Relaxed crystal structures

Cs2Ga2Te3S (C2/c), relaxed in HSE06:
{"group": "C2/c", "cell": {"a": 11.72, "b": 11.725, "c": 17.709, "beta": 99.03}, "sites": [["Cs", "8f", 0.4666, 0.3042, 0.0929], ["Cs", "8f", 0.2815, 0.0695, 0.3948], ["Ga", "8f", 0.0936, 0.1932, 0.1659], ["Ga", "8f", 0.1367, 0.4241, 0.3324], ["Te", "4e", 0, 0.05, 0.25], ["Te", "4e", 0, 0.5667, 0.25], ["Te", "8f", 0.208, 0.0572, 0.0783], ["Te", "8f", 0.2571, 0.3117, 0.2456], ["S", "8f", 0.0439, 0.3061, 0.4097]]}

Ga4Se3S (P3m1), relaxed in HSE06:
{"group": "P3m1", "cell": {"a": 3.734, "c": 17.757}, "sites": [["Se", "1b", "1/3", "2/3", 0], ["Ga", "1a", 0, 0, 0.0659], ["Ga", "1a", 0, 0, 0.2042], ["Se", "1b", "1/3", "2/3", 0.2702], ["Se", "1c", "2/3", "1/3", 0.5056], ["Ga", "1b", "1/3", "2/3", 0.5715], ["Ga", "1b", "1/3", "2/3", 0.71], ["S", "1c", "2/3", "1/3", 0.7664]]}

InGaS2 (R3m), relaxed in HSE06:
{"group": "R3m", "cell": {"a": 3.736, "c": 26.779}, "sites": [["Ga", "3a", 0, 0, 0], ["In", "3a", 0, 0, 0.0984], ["S", "3a", 0, 0, 0.8114], ["S", "3a", 0, 0, 0.6292]]}
